Relaxed structures: Fd-3m Bi2Sn2O7(110) on Pnma SrTa2O6(001)

1 cell of Bi2Sn2O7(110) on 1 of SrTa2O6(001), with [1-10] along [010]; the film is strained by +3.7% and +1.6% in the plane and −0.8% along its normal. The learned potential PET-MAD placed the film on the substrate, for up to three pairs of terminations. DFT then relaxed up to 6 Å on each side of the interface, with the rest of the substrate held and the rest of the film rigid, and the same atoms of each slab alone.

The interface (20 Bi, 154 O, 20 Sn, 14 Sr and 28 Ta atoms), relaxed in r2SCAN+rVV10:
236
Lattice="7.6219 0 0 0 11.0044 0 0 0 51.84" pbc="T T F"
O 3.934 0.218 6.521
O 7.494 0.217 6.522
O 1.905 9.257 6.833
O 3.982 3.354 6.97
O 7.449 3.351 6.968
O 5.716 9.223 7.358
Ta 0.06 9.558 7.491
Ta 3.753 9.558 7.492
Ta 3.825 1.732 7.749
Ta 7.607 1.731 7.748
Sr 1.907 5.902 7.675
O 1.904 1.527 7.856
Sr 5.717 4.84 7.956
O 5.715 1.452 8.318
O 0.263 7.701 8.311
O 3.546 7.703 8.311
O 0.224 10.488 9.033
O 3.588 10.488 9.034
O 0.261 5.182 9.219
O 3.55 5.183 9.219
O 0.241 2.304 9.715
O 3.566 2.304 9.716
O 5.716 6.854 9.665
Ta 3.864 7.095 10.201
Ta 7.575 7.096 10.201
O 5.717 3.938 10.315
Sr 5.716 10.75 10.285
O 1.906 7.097 10.49
Sr 1.905 0.522 10.603
Ta 0.034 3.92 10.677
Ta 3.782 3.919 10.676
O 1.906 4.041 11.248
O 4.197 8.655 11.237
O 7.237 8.655 11.236
O 4.046 5.788 11.664
O 7.387 5.788 11.664
O 4.075 0.266 12.037
O 7.357 0.266 12.037
O 4.194 3.161 12.48
O 7.239 3.161 12.48
O 1.905 9.575 12.472
Sr 1.905 5.937 13.047
Ta 0.03 9.436 13.049
Ta 3.781 9.436 13.049
O 1.905 1.617 13.078
O 5.716 9.388 13.444
Ta 3.841 1.568 13.473
Ta 7.592 1.568 13.473
Sr 5.716 5.067 13.475
O 0.383 7.843 14.043
O 3.428 7.843 14.043
O 5.716 1.429 14.05
O 0.264 10.739 14.485
O 3.547 10.739 14.485
O 0.264 5.237 14.841
O 3.547 5.237 14.841
O 0.383 2.341 15.284
O 3.428 2.341 15.284
O 5.716 6.931 15.276
O 5.716 3.886 15.883
Ta 3.841 7.07 15.853
Ta 7.592 7.07 15.853
Sr 5.716 10.569 15.851
O 1.905 7.119 16.248
Sr 1.905 0.435 16.279
Ta 0.03 3.934 16.277
Ta 3.781 3.934 16.277
O 4.194 8.664 16.847
O 7.239 8.664 16.847
O 1.905 4.073 16.855
O 4.075 5.768 17.289
O 7.357 5.768 17.289
O 4.075 0.266 17.645
O 7.357 0.266 17.645
O 4.194 3.161 18.088
O 7.239 3.161 18.088
O 1.905 9.575 18.08
O 1.905 1.617 18.687
Sr 1.905 5.937 18.655
Ta 0.03 9.436 18.657
Ta 3.781 9.436 18.657
Ta 3.841 1.568 19.082
Ta 7.592 1.568 19.082
Sr 5.716 5.067 19.084
O 5.716 9.388 19.052
O 5.716 1.429 19.659
O 0.383 7.843 19.651
O 3.428 7.843 19.651
O 0.264 10.739 20.093
O 3.547 10.739 20.093
O 3.544 5.259 20.45
O 0.265 5.253 20.467
O 0.395 2.355 20.889
O 3.404 2.355 20.885
O 5.716 6.98 20.897
O 5.709 3.915 21.425
Ta 7.604 7.043 21.463
Ta 3.834 7.056 21.461
Sr 5.718 10.407 21.451
Sr 1.912 0.277 21.829
Ta 3.742 3.946 21.89
Ta 7.595 3.925 21.905
O 1.907 7.122 21.854
O 1.901 4.119 22.5
O 7.278 8.55 22.585
O 4.158 8.568 22.571
O 4.078 5.78 22.928
O 7.343 5.769 22.94
O 7.341 0.143 23.152
O 4.101 0.152 23.181
O 4.256 3.101 23.593
O 7.205 3.071 23.621
O 1.904 9.477 23.834
O 1.922 1.568 24.084
Sr 1.901 6.181 24.301
Ta 0.032 9.323 24.448
Ta 3.772 9.338 24.425
Ta 0.038 1.421 24.483
Ta 3.846 1.498 24.477
O 5.716 9.231 24.608
Sr 5.701 6.589 24.721
O 5.731 1.518 25.226
O 0.221 7.74 25.375
O 3.582 7.762 25.355
O 0.21 10.806 25.702
O 3.612 10.805 25.722
O 0.322 2.499 26.185
O 3.479 2.482 26.173
Bi 5.86 3.451 26.257
O 3.255 5.168 26.39
O 0.445 5.091 26.519
Sn 1.922 3.669 26.66
O 5.696 6.098 27.396
Bi 3.831 0.49 27.883
O 5.715 2.387 28.031
Sn 3.757 6.341 27.977
Sn 0.006 6.39 28.018
O 5.695 10.239 28.02
Bi 7.569 0.568 28.141
O 1.893 7.187 28.101
O 1.892 10.406 28.17
O 1.906 2.644 28.3
O 4.113 7.917 29.237
O 7.235 7.929 29.283
O 3.545 4.86 29.378
O 0.354 5.083 29.556
Bi 1.932 8.838 29.63
Sn 5.664 9.204 29.818
Bi 5.354 3.444 30.015
Sn 1.803 3.586 30.007
O 7.218 10.537 30.238
O 4.114 10.553 30.239
O 0.316 2.219 30.345
O 3.462 2.395 30.492
O 5.531 8.317 31.692
Sn 3.745 0.823 31.81
Sn 7.62 0.844 31.788
O 1.763 4.524 31.783
O 5.817 4.909 31.774
Bi 0.135 6.089 31.79
O 5.683 1.675 31.877
O 1.996 7.563 31.859
O 1.872 0.004 31.961
Bi 3.929 6.534 32.025
O 0.313 2.3 33.254
O 3.408 2.259 33.29
O 7.282 10.382 33.258
O 4.2 10.509 33.331
Bi 5.799 3.383 33.508
Bi 1.649 9.222 33.504
Sn 5.703 9.084 33.628
Sn 1.897 3.62 33.65
O 3.376 5.029 33.925
O 4.209 7.662 33.92
O 0.34 4.994 33.951
O 7.271 7.788 33.997
Bi 3.93 0.602 35.407
O 5.782 2.255 35.464
O 1.773 2.737 35.491
Sn 3.793 6.336 35.494
Sn 7.584 6.363 35.489
O 5.593 9.966 35.488
O 1.967 10.459 35.453
O 5.695 5.474 35.588
O 1.892 7.226 35.576
Bi 0.123 0.999 35.698
O 3.471 4.88 36.978
O 4.124 7.802 36.974
O 7.219 7.761 37.011
O 0.389 5.006 37.051
Bi 5.46 3.72 37.224
Bi 1.988 8.886 37.228
Sn 1.892 3.582 37.348
Sn 5.708 9.123 37.371
O 0.398 2.16 37.64
O 7.187 10.532 37.645
O 3.46 2.286 37.717
O 4.151 10.496 37.672
Bi 0.119 6.104 39.127
Sn 7.604 0.834 39.214
Sn 3.773 0.861 39.209
O 1.782 4.464 39.208
O 5.778 4.956 39.173
O 1.971 7.757 39.185
O 5.584 8.239 39.211
O 5.703 1.724 39.297
O 1.884 10.976 39.308
Bi 3.934 6.502 39.418
O 3.439 2.236 40.706
O 0.281 2.297 40.654
O 7.253 10.367 40.665
O 4.233 10.563 40.725
Bi 5.871 3.363 40.924
Sn 1.919 3.569 41.011
Sn 5.689 9.087 41.148
Bi 1.555 9.288 41.126
O 0.284 4.946 41.317
O 4.255 7.593 41.34
O 3.417 4.967 41.379
O 7.271 7.836 41.626
Bi 4.007 0.482 42.727
O 2.001 10.805 42.745
Sn 3.727 6.346 42.823
O 1.919 7.223 42.833
O 1.748 2.835 42.881
Sn 0.119 6.26 42.854
O 5.269 9.795 42.995
O 6.1 2.781 43.187
O 5.724 5.843 43.242
Bi 0.277 1.35 43.484
O 0.547 5.1 44.437
O 3.501 5.259 44.487
Sn 2.05 3.759 44.68
Bi 5.473 4.059 44.799
O 3.756 2.784 45.086
O 0.757 2.321 45.277

The strained slab of Fd-3m Bi2Sn2O7(110) alone (20 Bi, 70 O and 20 Sn atoms), relaxed in r2SCAN+rVV10:
110
Lattice="7.6219 0 0 0 11.0044 0 0 0 33.6" pbc="T T F"
O 3.474 2.81 6.926
O 0.487 2.212 7.362
Bi 5.187 3.941 7.513
Sn 1.849 3.648 7.686
O 0.459 5.078 7.9
O 3.395 5.123 8.056
Bi 0.28 1.223 9.235
O 5.461 2.779 9.242
O 5.684 5.781 9.231
O 5.271 9.844 9.356
O 1.838 2.786 9.532
Sn 0.043 6.182 9.497
O 1.903 10.768 9.461
Bi 3.945 0.462 9.585
Sn 3.732 6.299 9.644
O 1.875 7.134 9.596
O 7.23 7.849 10.646
O 3.499 4.798 10.989
O 4.16 7.672 11.009
O 0.342 4.958 11.052
Bi 1.515 8.976 11.083
Sn 5.636 9.112 11.201
Bi 5.338 3.515 11.303
Sn 1.828 3.527 11.396
O 0.39 2.086 11.63
O 4.203 10.636 11.63
O 7.246 10.301 11.729
O 3.461 2.288 11.774
O 1.876 7.798 13.031
O 5.535 8.29 13.115
Sn 3.746 0.832 13.234
Sn 7.597 0.789 13.155
O 1.719 4.43 13.186
O 5.746 5.062 13.153
Bi 0.123 6.041 13.242
O 5.693 1.643 13.287
Bi 3.952 6.632 13.295
O 1.872 10.989 13.318
O 0.303 2.28 14.646
O 3.398 2.24 14.683
O 7.272 10.363 14.65
O 4.19 10.489 14.723
Bi 5.789 3.364 14.9
Bi 1.639 9.203 14.896
Sn 1.887 3.601 15.043
Sn 5.693 9.065 15.02
O 0.329 4.975 15.344
O 3.366 5.01 15.318
O 4.199 7.643 15.312
O 7.261 7.769 15.389
Bi 3.919 0.583 16.799
O 1.957 10.439 16.846
O 5.772 2.236 16.857
O 1.763 2.718 16.883
Sn 3.783 6.316 16.887
Sn 7.574 6.344 16.881
O 5.583 9.946 16.88
O 5.685 5.455 16.981
O 1.882 7.207 16.969
Bi 0.113 0.98 17.09
O 3.461 4.861 18.37
O 0.379 4.987 18.444
O 7.209 7.742 18.403
O 4.114 7.783 18.366
Bi 5.45 3.701 18.617
Bi 1.978 8.866 18.621
Sn 1.882 3.562 18.741
Sn 5.698 9.103 18.763
O 0.388 2.14 19.033
O 7.177 10.512 19.038
O 3.45 2.267 19.11
O 4.14 10.477 19.064
Bi 0.108 6.085 20.52
Sn 3.763 0.841 20.602
Sn 7.594 0.814 20.607
O 1.772 4.444 20.601
O 5.768 4.937 20.566
O 1.961 7.738 20.577
O 5.574 8.22 20.604
O 5.693 1.704 20.689
O 1.874 10.957 20.701
Bi 3.924 6.482 20.811
O 0.271 2.278 22.047
O 3.429 2.217 22.099
O 7.243 10.347 22.058
O 4.223 10.543 22.117
Bi 5.861 3.343 22.317
Sn 1.909 3.549 22.404
Sn 5.679 9.067 22.54
Bi 1.545 9.269 22.518
O 0.274 4.927 22.709
O 4.245 7.573 22.732
O 3.407 4.948 22.771
O 7.261 7.817 23.019
Bi 3.997 0.463 24.12
O 1.991 10.786 24.137
Sn 0.109 6.241 24.246
Sn 3.717 6.327 24.215
O 1.909 7.204 24.225
O 1.738 2.815 24.274
O 5.259 9.776 24.388
O 6.089 2.762 24.58
O 5.714 5.823 24.635
Bi 0.267 1.331 24.876
O 0.536 5.081 25.83
O 3.491 5.239 25.88
Sn 2.04 3.739 26.073
Bi 5.463 4.039 26.192
O 3.746 2.764 26.479
O 0.747 2.302 26.67
